Relaxed structures: Pm-3m Ba3SnO(111) on Fm-3m BaF2(111)

1 cell of Ba3SnO(111) on 3 of BaF2(111), with [1-10] along [1-21]; the film is strained by −2.0% and −2.0% in the plane and +1.3% along its normal. The learned potential PET-MAD placed the film on the substrate, for up to three pairs of terminations. DFT then relaxed up to 6 Å on each side of the interface, with the rest of the substrate held and the rest of the film rigid, and the same atoms of each slab alone.

The interface (30 Ba, 36 F, 4 O and 4 Sn atoms), relaxed in r2SCAN+rVV10:
74
Lattice="0 7.5386 0 -6.5286 -3.7693 0 0 0 46.08" pbc="T T F"
F -4.352 -0.002 6.894
F -2.176 3.768 6.894
F 0 7.537 6.894
Ba -2.179 1.251 7.719
Ba -4.355 5.02 7.719
Ba -0.003 5.02 7.719
F -4.353 2.509 8.627
F -0.001 2.509 8.627
F -2.177 6.278 8.627
F -4.352 -2.511 10.363
F -6.528 1.258 10.363
F -2.175 1.258 10.363
Ba -2.181 -1.257 11.273
Ba -4.357 2.512 11.273
Ba -0.004 2.512 11.273
F -4.352 0 12.174
F 0 0 12.174
F -2.176 3.769 12.174
F -2.176 -1.256 13.951
F -4.352 2.513 13.951
F 0 2.513 13.951
Ba -4.352 0 14.839
Ba 0 0 14.839
Ba -2.176 3.769 14.839
F -4.352 -2.513 15.728
F -2.176 1.256 15.728
F 0 5.026 15.728
F -4.352 0 17.505
F 0 0 17.505
F -2.176 3.769 17.505
Ba -4.352 -2.513 18.393
Ba -2.176 1.256 18.393
Ba 0 5.026 18.393
F -2.176 -1.256 19.282
F -4.352 2.513 19.282
F 0 2.513 19.282
F -4.352 -2.513 21.058
F -2.176 1.256 21.058
F 0 5.026 21.058
Ba -6.523 -1.213 21.963
Ba -4.392 2.491 21.962
Ba -2.138 6.254 21.962
F -4.286 -0.031 22.802
F -0.007 0.066 22.804
F -2.231 3.725 22.803
F -6.523 1.246 24.189
F -6.492 -1.492 24.749
F -2.379 -1.181 24.749
F -4.165 2.637 24.748
Ba -4.505 0.11 25.393
Ba -1.986 3.836 25.394
Ba -0.018 7.329 25.394
F -2.161 1.234 26.85
F -4.334 4.999 27.011
Sn -6.511 1.232 28.457
Ba -6.521 -2.249 28.786
Ba -2.992 -0.788 28.783
Ba -3.489 2.962 28.785
O -2.157 1.228 30.192
Sn -4.334 4.996 31.669
Ba -4.33 1.087 31.986
Ba -1.192 3.174 31.993
Ba -0.95 6.949 31.986
O -6.51 1.225 33.47
Sn -2.153 1.228 34.975
Ba -5.412 -0.662 35.113
Ba -5.41 3.124 35.112
Ba -2.17 4.996 35.116
O -4.335 4.999 36.588
Sn -6.509 1.234 38.026
Ba -6.482 -2.529 38.454
Ba -3.25 -0.676 38.462
Ba -3.265 3.145 38.465
O -2.161 1.24 39.163

The strained slab of Pm-3m Ba3SnO(111) alone (12 Ba, 4 O and 4 Sn atoms), relaxed in r2SCAN+rVV10:
20
Lattice="0 7.5386 0 -6.5286 -3.7693 0 0 0 24" pbc="T T F"
Ba -6.523 -2.558 6.797
Ba -3.226 -0.661 6.792
Ba -3.231 3.074 6.796
Sn -6.498 1.216 6.877
O -2.15 1.21 8.133
Sn -4.325 4.978 9.642
Ba -4.337 1.212 9.984
Ba -1.05 3.115 9.984
Ba -1.053 6.856 9.986
O -6.5 1.214 11.49
Sn -2.143 1.217 12.995
Ba -5.402 -0.673 13.132
Ba -5.4 3.113 13.131
Ba -2.16 4.985 13.136
O -4.325 4.988 14.608
Sn -6.499 1.223 16.045
Ba -6.473 -2.54 16.473
Ba -3.24 -0.687 16.482
Ba -3.255 3.134 16.484
O -2.151 1.229 17.183

The interface (30 Ba, 36 F, 4 O and 4 Sn atoms), relaxed in r2SCAN+rVV10:
74
Lattice="0 7.5386 0 -6.5286 -3.7693 0 0 0 46.08" pbc="T T F"
F -4.352 -0.002 7.045
F -2.176 3.768 7.045
F 0 7.537 7.045
Ba -2.179 1.251 7.87
Ba -4.355 5.02 7.87
Ba -0.003 5.02 7.87
F -4.353 2.509 8.778
F -0.001 2.509 8.778
F -2.177 6.278 8.778
F -4.352 -2.511 10.514
F -6.528 1.258 10.514
F -2.175 1.258 10.514
Ba -2.181 -1.257 11.424
Ba -4.357 2.512 11.424
Ba -0.004 2.512 11.424
F -4.352 0 12.325
F 0 0 12.325
F -2.176 3.769 12.325
F -2.176 -1.256 14.102
F -4.352 2.513 14.102
F 0 2.513 14.102
Ba -4.352 0 14.99
Ba 0 0 14.99
Ba -2.176 3.769 14.99
F -4.352 -2.513 15.879
F -2.176 1.256 15.879
F 0 5.026 15.879
F -4.352 0 17.656
F 0 0 17.656
F -2.176 3.769 17.656
Ba -4.352 -2.513 18.544
Ba -2.176 1.256 18.544
Ba 0 5.026 18.544
F -2.176 -1.256 19.432
F -4.352 2.513 19.432
F 0 2.513 19.432
F -4.352 -2.513 21.209
F -2.176 1.256 21.209
F 0 5.026 21.209
Ba -0.021 2.5 22.098
Ba -4.337 2.561 22.1
Ba -2.163 6.244 22.106
F -4.348 0.027 22.872
F -2.135 3.748 23.044
F -0.027 7.521 22.959
F -6.46 -1.298 24.823
F -4.304 2.706 24.823
F -2.295 6.156 24.841
Ba -4.351 0.146 25.45
Ba -0.113 -0.038 25.714
Ba -2.039 3.704 25.909
F -2.277 1.2 26.497
F -6.42 1.259 26.45
F -4.426 -0.311 27.93
O -6.469 -3.669 28.187
Ba -5.691 1.714 29.095
Ba -2.218 0.368 29.158
Ba -5.302 -2.047 29.63
Sn -2.206 3.901 29.721
O -4.357 0.178 31.173
Ba -3.359 2.133 32.55
Ba -3.114 -1.58 32.614
Ba 0 3.917 32.589
Sn -6.514 -3.547 32.91
O -2.161 3.984 34.306
Ba -1.075 2.108 35.834
Ba -4.322 3.984 35.839
Ba -1.073 5.864 35.838
Sn -4.333 0.217 36.068
O -6.514 -3.556 37.688
Sn -2.156 3.984 38.918
Ba -5.42 -1.671 38.98
Ba -2.157 0.218 38.992
Ba -5.424 2.097 38.983

The strained slab of Pm-3m Ba3SnO(111) alone (12 Ba, 4 O and 4 Sn atoms), relaxed in r2SCAN+rVV10:
20
Lattice="0 7.5386 0 -6.5286 -3.7693 0 0 0 24" pbc="T T F"
O -6.365 3.669 6.814
Ba -5.275 1.719 7.014
Ba -2.039 0.002 7.636
Ba -5.333 -1.986 7.83
Sn -2.088 3.869 7.929
O -4.295 0.177 9.32
Ba -6.511 0.307 10.723
Ba -3.278 2.15 10.719
Ba -3.237 -1.58 10.956
Sn -6.517 -3.487 11.111
O -2.134 4.001 12.517
Ba -1.048 2.125 14.045
Ba -4.296 4.001 14.05
Ba -1.046 5.881 14.048
Sn -4.306 0.233 14.278
O -6.487 -3.539 15.899
Sn -2.13 4.001 17.129
Ba -5.393 -1.654 17.191
Ba -2.13 0.235 17.203
Ba -5.397 2.114 17.194
